Relaxed surfaces of IrAu2Pd6Zn9 (Cmmm)

Miller indices refer to the conventional cell with roughly a = 12.4 Å, b = 12.4 Å, c = 3.4 Å. A slab's termination, or an adsorbate's site, needn't be the most stable one. Unless it was free, the lattice is the bulk crystal's, which may come from another functional.

A (331) slab (10 Au, 5 Ir, 30 Pd and 45 Zn atoms), relaxed in r2SCAN:
90
Lattice="8.7078 0 0 0.0181 13.368 0 0 0 23.2322" pbc="T T F"
Zn 7.362 0.873 7.002
Zn 1.422 9.699 7.023
Zn 4.389 9.671 7.031
Au 5.828 11.968 7.014
Zn 1.393 0.824 7.129
Zn 4.276 0.837 7.06
Zn 7.266 9.632 7.12
Zn 1.382 5.159 7.241
Zn 4.39 5.158 7.223
Au 2.906 7.417 7.18
Pd 2.91 11.924 7.218
Pd 8.685 11.897 7.2
Zn 7.287 5.16 7.279
Pd 0.017 7.457 7.345
Pd 2.879 3.007 7.412
Pd 5.799 2.972 7.43
Pd 5.805 7.432 7.369
Ir 0.009 2.998 7.511
Pd 0.021 9.739 9.344
Zn 7.276 11.922 9.317
Zn 1.416 12.017 9.274
Zn 4.395 11.96 9.275
Pd 2.904 0.82 9.395
Au 5.811 0.844 9.369
Pd 8.666 0.813 9.422
Pd 2.903 5.297 9.449
Au 2.909 9.74 9.367
Pd 5.804 9.725 9.381
Zn 4.294 3.1 9.507
Zn 7.294 3.126 9.543
Ir 0.01 5.318 9.493
Pd 5.785 5.283 9.487
Zn 1.421 7.475 9.467
Zn 4.377 7.473 9.461
Zn 7.276 7.501 9.471
Zn 1.443 3.089 9.576
Pd 0.02 12.119 11.478
Au 2.9 12.117 11.505
Pd 5.807 12.14 11.473
Zn 4.345 1.012 11.616
Zn 1.402 1.051 11.572
Zn 4.287 5.511 11.629
Zn 7.314 5.526 11.629
Pd 2.911 7.718 11.592
Pd 5.797 7.674 11.641
Ir 8.708 7.696 11.616
Zn 1.394 9.866 11.603
Zn 4.421 9.881 11.604
Zn 7.273 9.892 11.575
Zn 7.287 0.973 11.66
Au 5.808 3.274 11.728
Zn 1.434 5.499 11.658
Pd 2.9 3.252 11.759
Pd 8.688 3.272 11.754
Pd 2.922 10.109 13.745
Ir 8.698 10.074 13.739
Zn 1.414 12.265 13.689
Zn 4.414 12.292 13.725
Zn 7.265 12.302 13.657
Pd 0.024 1.211 13.81
Pd 5.786 1.204 13.837
Zn 1.432 7.891 13.762
Zn 4.331 7.918 13.772
Zn 7.286 7.917 13.765
Pd 5.805 10.095 13.784
Au 2.879 1.18 13.863
Zn 1.432 3.47 13.915
Pd 2.904 5.667 13.851
Au 5.799 5.652 13.866
Pd 8.687 5.652 13.889
Zn 4.313 3.432 13.958
Zn 7.292 3.375 13.958
Ir 8.698 12.394 15.721
Pd 2.909 12.42 15.802
Pd 5.829 12.384 15.82
Pd 8.69 7.935 15.887
Pd 2.903 7.96 15.863
Pd 0.023 3.495 16.032
Pd 5.798 3.468 16.014
Zn 1.42 10.231 15.953
Zn 4.318 10.234 16.009
Zn 7.326 10.233 15.991
Zn 7.297 1.199 16.103
Zn 1.442 5.76 16.112
Au 5.802 7.974 16.052
Zn 1.328 1.151 16.23
Zn 4.414 1.186 16.172
Au 2.879 3.424 16.218
Zn 4.319 5.72 16.201
Zn 7.285 5.693 16.21

A (100) slab (4 Au, 2 Ir, 12 Pd and 18 Zn atoms), relaxed in r2SCAN:
36
Lattice="3.381 0 0 0 12.3019 0 0 0 24.6393" pbc="T T F"
Au 0 0 7.105
Zn 1.69 2.102 7.137
Zn 1.69 10.199 7.137
Pd 0 4.091 7.299
Zn 1.69 6.151 7.264
Pd 0 8.211 7.299
Zn 1.69 0 9.172
Pd 0 2.048 9.263
Zn 1.69 4.13 9.261
Ir 0 6.151 9.253
Zn 1.69 8.172 9.261
Pd 0 10.254 9.263
Zn 1.69 6.151 11.209
Au 0 0 11.268
Zn 1.69 2.135 11.279
Pd 0 4.132 11.332
Pd 0 8.17 11.332
Zn 1.69 10.167 11.279
Pd 0 2.019 13.307
Pd 0 10.283 13.307
Zn 1.69 0 13.43
Zn 1.69 4.016 13.36
Au 0 6.151 13.372
Zn 1.69 8.286 13.36
Ir 0 0 15.386
Zn 1.69 2.021 15.378
Pd 0 4.103 15.377
Pd 0 8.199 15.377
Zn 1.69 10.281 15.378
Zn 1.69 6.151 15.467
Pd 0 2.06 17.34
Pd 0 10.242 17.34
Zn 1.69 0 17.375
Zn 1.69 4.049 17.502
Au 0 6.151 17.534
Zn 1.69 8.253 17.502

A (010) slab (4 Au, 2 Ir, 12 Pd and 18 Zn atoms), relaxed in r2SCAN with the first 12 atoms held:
36
Lattice="3.381 0 0 0 12.3275 0 0 0 24.6053" pbc="T T F"
Zn 1.69 0 11.294
Au 0 2.078 11.294
Zn 1.69 4.205 11.294
Ir 0 6.164 11.294
Zn 1.69 8.122 11.294
Au 0 10.25 11.294
Pd 0 0 13.35
Pd 0 4.093 13.333
Zn 1.69 6.164 13.311
Pd 0 8.234 13.333
Zn 1.69 2.046 13.419
Zn 1.69 10.281 13.419
Zn 1.69 0 7.195
Zn 1.69 4.128 7.205
Zn 1.69 8.199 7.205
Pd 0 2.046 7.26
Pd 0 6.164 7.327
Pd 0 10.282 7.26
Zn 1.69 2.05 9.177
Zn 1.69 10.277 9.177
Pd 0 0 9.279
Pd 0 4.084 9.252
Zn 1.69 6.164 9.289
Pd 0 8.244 9.252
Zn 1.69 0 15.389
Pd 0 2.09 15.39
Zn 1.69 4.121 15.359
Pd 0 6.164 15.357
Zn 1.69 8.207 15.359
Pd 0 10.238 15.39
Ir 0 0 17.294
Au 0 4.078 17.455
Zn 1.69 6.164 17.507
Au 0 8.25 17.455
Zn 1.69 1.938 17.579
Zn 1.69 10.389 17.579

A (110) slab (8 Au, 4 Ir, 24 Pd and 36 Zn atoms), relaxed in r2SCAN:
72
Lattice="6.7619 0 0 0 8.7078 0 0 0 31.7355" pbc="T T F"
Zn 1.69 1.455 7.38
Zn 5.071 1.46 7.395
Zn 1.69 4.426 7.416
Pd 0.008 0.032 8.62
Pd 3.373 0.032 8.62
Pd 0.007 2.943 8.63
Pd 3.374 2.943 8.63
Au 3.475 5.879 8.563
Au 6.668 5.879 8.563
Zn 5.071 4.35 10.028
Zn 1.69 7.319 10.024
Zn 1.69 1.437 10.108
Zn 5.071 1.434 10.108
Zn 1.69 4.374 10.123
Zn 5.071 7.365 10.072
Ir 0.007 0.001 11.528
Ir 3.374 0.001 11.528
Pd 3.397 2.941 11.521
Pd 6.746 2.941 11.521
Pd 3.387 5.836 11.509
Pd 6.756 5.836 11.509
Zn 1.69 1.415 12.878
Zn 5.071 1.4 12.884
Zn 1.69 4.445 12.906
Zn 5.071 4.445 12.905
Zn 1.69 7.292 12.935
Zn 5.071 7.299 12.943
Pd 0.005 0.043 14.422
Pd 3.376 0.043 14.422
Au 0.002 2.914 14.384
Au 3.379 2.914 14.384
Pd 0.001 5.83 14.436
Pd 3.38 5.83 14.436
Zn 1.69 7.329 15.82
Zn 5.071 7.331 15.813
Zn 1.69 1.432 15.923
Zn 5.071 1.433 15.915
Zn 1.69 4.382 15.87
Zn 5.071 4.381 15.866
Pd 3.386 0.011 17.313
Pd 6.757 0.011 17.313
Pd -0.001 2.932 17.3
Pd 3.382 2.932 17.3
Au 3.383 5.848 17.352
Au 6.76 5.848 17.352
Zn 1.69 1.463 18.792
Zn 5.071 1.47 18.8
Zn 1.69 4.317 18.83
Zn 5.071 4.317 18.829
Zn 5.071 7.347 18.858
Zn 1.69 7.362 18.851
Ir 3.388 0.054 20.207
Ir 6.755 0.054 20.207
Pd 0.006 2.926 20.226
Pd 3.375 2.926 20.226
Pd 0.016 5.821 20.215
Pd 3.365 5.821 20.215
Zn 5.071 4.388 21.613
Zn 1.69 7.328 21.628
Zn 5.071 7.326 21.627
Zn 1.69 1.398 21.664
Zn 5.071 1.443 21.712
Zn 1.69 4.412 21.707
Pd 3.388 0.022 23.116
Pd 6.754 0.022 23.116
Pd 3.388 5.819 23.105
Pd 6.755 5.819 23.105
Au 0.094 2.883 23.172
Au 3.287 2.883 23.172
Zn 5.071 4.336 24.32
Zn 1.69 7.302 24.34
Zn 5.071 7.307 24.355
